Relaxed crystal structures

Ba2Au12Ge7 (P-3), relaxed in r2SCAN:
{"group": "P-3", "cell": {"a": 10.178, "c": 4.809}, "sites": [["Ba", "2d", "1/3", "2/3", 0.2657], ["Au", "6g", 0.0594, 0.4467, 0.7309], ["Au", "6g", 0.1214, 0.2529, 0.3178], ["Ge", "1a", 0, 0, 0], ["Ge", "6g", 0.1036, 0.7159, 0.8132]]}

NiGeTe (P213), relaxed in r2SCAN:
{"group": "P2_13", "cell": {"a": 6.062}, "sites": [["Ni", "4a", 0.9907, 0.9907, 0.9907], ["Ge", "4a", 0.3741, 0.3741, 0.3741], ["Te", "4a", 0.6309, 0.6309, 0.6309]]}

CrSn3Ge3Te7 (R3), relaxed in r2SCAN:
{"group": "R3", "cell": {"a": 11.363, "c": 10.853}, "sites": [["Cr", "3a", 0, 0, 0], ["Ge", "9b", 0.4234, 0.1394, 0.9771], ["Sn", "9b", 0.5755, 0.8674, 0.9912], ["Te", "9b", 0.7668, 0.8075, 0.1622], ["Te", "9b", 0.2271, 0.1734, 0.8456], ["Te", "3a", 0, 0, 0.5152]]}

Ag3CrGe12Te16 (R3m), relaxed in r2SCAN:
{"group": "R3m", "cell": {"a": 16.546, "c": 10.897}, "sites": [["Cr", "3a", 0, 0, 0.0065], ["Ag", "9b", 0.1678, 0.8322, 0.314], ["Ge", "9b", 0.9176, 0.0824, 0.3013], ["Ge", "9b", 0.0847, 0.9153, 0.6351], ["Ge", "18c", 0.7509, 0.0024, 0.9703], ["Te", "9b", 0.0788, 0.9212, 0.161], ["Te", "9b", 0.9212, 0.0788, 0.852], ["Te", "3a", 0, 0, 0.5045], ["Te", "9b", 0.8329, 0.1671, 0.1712], ["Te", "18c", 0.0055, 0.2529, 0.5]]}

Ag2CrGe8Te11 (P1), relaxed in r2SCAN:
{"group": "P1", "cell": {"a": 7.287, "b": 9.388, "c": 9.336, "alpha": 106.58, "beta": 83.43, "gamma": 75.46}, "sites": [["Cr", "1a", -0.0055, -0.0006, -0.0044], ["Ag", "1a", 0.2061, 0.2551, 0.3417], ["Ag", "1a", 0.8442, 0.7008, 0.6175], ["Ge", "1a", 0.1149, 0.6329, 0.1619], ["Ge", "1a", 0.2978, 0.8747, 0.5285], ["Ge", "1a", 0.3882, 0.5163, 0.6992], ["Ge", "1a", 0.4593, 0.1599, 0.8833], ["Ge", "1a", 0.5706, 0.7965, 0.0793], ["Ge", "1a", 0.6503, 0.4364, 0.2557], ["Ge", "1a", 0.7452, 0.0718, 0.4287], ["Ge", "1a", 0.9239, 0.3354, 0.8003], ["Te", "1a", 0.0395, 0.2994, 0.0858], ["Te", "1a", 0.945, 0.701, 0.9119], ["Te", "1a", 0.615, 0.1277, 0.17], ["Te", "1a", 0.3769, 0.8742, 0.8229], ["Te", "1a", 0.1224, 0.9491, 0.256], ["Te", "1a", 0.8556, 0.0442, 0.7379], ["Te", "1a", 0.2363, 0.5819, 0.4456], ["Te", "1a", 0.307, 0.228, 0.6315], ["Te", "1a", 0.496, 0.5043, -0.0002], ["Te", "1a", 0.6755, 0.7679, 0.3649], ["Te", "1a", 0.7676, 0.4012, 0.5434]]}

Na2CrGe8Te11 (P1), relaxed in r2SCAN:
{"group": "P1", "cell": {"a": 7.397, "b": 9.491, "c": 9.55, "alpha": 106.02, "beta": 82.21, "gamma": 74.61}, "sites": [["Cr", "1a", 0.9955, 0.9994, 0.9958], ["Na", "1a", 0.1969, 0.2621, 0.3463], ["Na", "1a", 0.8151, 0.7142, 0.6344], ["Ge", "1a", 0.1136, 0.6373, 0.1631], ["Ge", "1a", 0.2952, 0.8757, 0.5355], ["Ge", "1a", 0.3882, 0.5134, 0.6952], ["Ge", "1a", 0.4537, 0.1638, 0.8832], ["Ge", "1a", 0.5748, 0.795, 0.0857], ["Ge", "1a", 0.6459, 0.4405, 0.2516], ["Ge", "1a", 0.7431, 0.0746, 0.422], ["Ge", "1a", 0.9218, 0.3367, 0.8025], ["Te", "1a", 0.033, 0.2949, 0.0732], ["Te", "1a", 0.9567, 0.7011, 0.9249], ["Te", "1a", 0.6251, 0.1238, 0.168], ["Te", "1a", 0.3763, 0.8767, 0.8227], ["Te", "1a", 0.1222, 0.9427, 0.2491], ["Te", "1a", 0.8602, 0.0507, 0.7464], ["Te", "1a", 0.2429, 0.5887, 0.4568], ["Te", "1a", 0.3152, 0.2282, 0.6413], ["Te", "1a", 0.4993, 0.5043, 1.0031], ["Te", "1a", 0.6711, 0.7627, 0.3551], ["Te", "1a", 0.7667, 0.3869, 0.5361]]}

Na3CrGe12Te16 (R3m), relaxed in r2SCAN:
{"group": "R3m", "cell": {"a": 16.545, "c": 11.552}, "sites": [["Cr", "3a", 0, 0, 0.0144], ["Na", "9b", 0.1686, 0.8314, 0.3391], ["Ge", "9b", 0.9182, 0.0818, 0.2918], ["Ge", "9b", 0.0857, 0.9143, 0.6246], ["Ge", "18c", 0.7485, 0.0019, 0.9655], ["Te", "9b", 0.0783, 0.9217, 0.1584], ["Te", "9b", 0.9228, 0.0772, 0.8634], ["Te", "3a", 0, 0, 0.5045], ["Te", "9b", 0.8325, 0.1675, 0.1732], ["Te", "18c", 0.001, 0.2522, 0.5056]]}

CrSn3Ge12Te16 (R3m), relaxed in r2SCAN:
{"group": "R3m", "cell": {"a": 16.945, "c": 11.103}, "sites": [["Cr", "3a", 0, 0, -0.003], ["Sn", "9b", 0.1672, 0.8328, 0.3223], ["Ge", "9b", 0.9174, 0.0826, 0.2979], ["Ge", "9b", 0.0831, 0.9169, 0.6369], ["Ge", "18c", 0.7511, 0.0008, 0.9675], ["Te", "9b", 0.079, 0.921, 0.1626], ["Te", "9b", 0.9193, 0.0807, 0.846], ["Te", "3a", 0, 0, 0.5065], ["Te", "9b", 0.8335, 0.1665, 0.1718], ["Te", "18c", 0.003, 0.2515, 0.5063]]}

CrSn6Ge6Te13 (R3), relaxed in r2SCAN:
{"group": "R3", "cell": {"a": 15.598, "c": 11.003}, "sites": [["Cr", "3a", 0, 0, -0.0067], ["Sn", "9b", 0.3099, 0.0746, 0.9875], ["Sn", "9b", 0.6954, 0.9271, 0.9769], ["Ge", "9b", 0.6228, 0.1618, 0.9763], ["Ge", "9b", 0.3894, 0.8488, 0.974], ["Te", "9b", 0.954, 0.8337, 0.1663], ["Te", "9b", 0.0477, 0.1685, 0.8406], ["Te", "9b", 0.3084, 0.0846, 0.5107], ["Te", "9b", 0.7025, 0.9233, 0.5005], ["Te", "3a", 0, 0, 0.5093]]}

CrSn6Ge6Te13 (P1), relaxed in PBEsol:
{"group": "P1", "cell": {"a": 9.58, "b": 9.595, "c": 9.605, "alpha": 107.7, "beta": 107.65, "gamma": 107.27}, "sites": [["Cr", "1a", 0, 0, 0], ["Sn", "1a", 0.0679, 0.683, 0.2279], ["Sn", "1a", 0.2215, 0.0667, 0.6881], ["Sn", "1a", 0.3124, 0.7718, 0.9319], ["Sn", "1a", 0.6849, 0.2201, 0.0738], ["Sn", "1a", 0.7728, 0.9259, 0.3161], ["Sn", "1a", 0.9272, 0.3115, 0.7796], ["Ge", "1a", 0.1518, 0.3792, 0.4709], ["Ge", "1a", 0.3822, 0.4585, 0.1679], ["Ge", "1a", 0.4586, 0.1474, 0.3873], ["Ge", "1a", 0.5307, 0.8317, 0.6189], ["Ge", "1a", 0.614, 0.5295, 0.8511], ["Ge", "1a", 0.8357, 0.6121, 0.5428], ["Te", "1a", 0.0466, 0.3279, 0.1211], ["Te", "1a", 0.1223, 0.0471, 0.3261], ["Te", "1a", 0.1933, 0.7198, 0.5717], ["Te", "1a", 0.281, 0.4282, 0.8063], ["Te", "1a", 0.3279, 0.123, 0.0453], ["Te", "1a", 0.429, 0.8144, 0.2819], ["Te", "1a", 0.5021, 0.5024, 0.498], ["Te", "1a", 0.5722, 0.1924, 0.7185], ["Te", "1a", 0.6741, 0.8794, 0.9531], ["Te", "1a", 0.7173, 0.5714, 0.1849], ["Te", "1a", 0.8145, 0.2843, 0.4292], ["Te", "1a", 0.8797, 0.9559, 0.6725], ["Te", "1a", 0.9552, 0.6744, 0.8779]]}

CrSn6Ge6Te13 (P1), relaxed in r2SCAN:
{"group": "P1", "cell": {"a": 9.753, "b": 9.787, "c": 9.817, "alpha": 106.74, "beta": 104.78, "gamma": 105.99}, "sites": [["Cr", "1a", 0, 0, 0], ["Sn", "1a", 0.0044, 0.4155, 0.8352], ["Sn", "1a", 0.0908, 0.6727, 0.5454], ["Sn", "1a", 0.4613, 0.8002, 0.9867], ["Sn", "1a", 0.5532, 0.0427, 0.6834], ["Sn", "1a", 0.6978, 0.498, 0.0681], ["Sn", "1a", 0.8501, 0.9509, 0.4212], ["Ge", "1a", 0.1872, 0.9042, 0.2436], ["Ge", "1a", 0.2651, 0.1262, 0.941], ["Ge", "1a", 0.3318, 0.3547, 0.6205], ["Ge", "1a", 0.4005, 0.5838, 0.3142], ["Ge", "1a", 0.6266, 0.2787, 0.3766], ["Ge", "1a", 0.9069, 0.2081, 0.1451], ["Te", "1a", 0.0222, 0.4998, 0.1566], ["Te", "1a", 0.1067, 0.777, 0.8706], ["Te", "1a", 0.1841, 0.9907, 0.5408], ["Te", "1a", 0.2708, 0.204, 0.2419], ["Te", "1a", 0.3337, 0.4287, 0.9219], ["Te", "1a", 0.4056, 0.6585, 0.6136], ["Te", "1a", 0.4809, 0.889, 0.3159], ["Te", "1a", 0.582, 0.1346, 0.0191], ["Te", "1a", 0.6324, 0.363, 0.6812], ["Te", "1a", 0.6991, 0.5827, 0.3883], ["Te", "1a", 0.7927, 0.8191, 0.0775], ["Te", "1a", 0.8787, 0.0697, 0.7643], ["Te", "1a", 0.9315, 0.279, 0.4406]]}
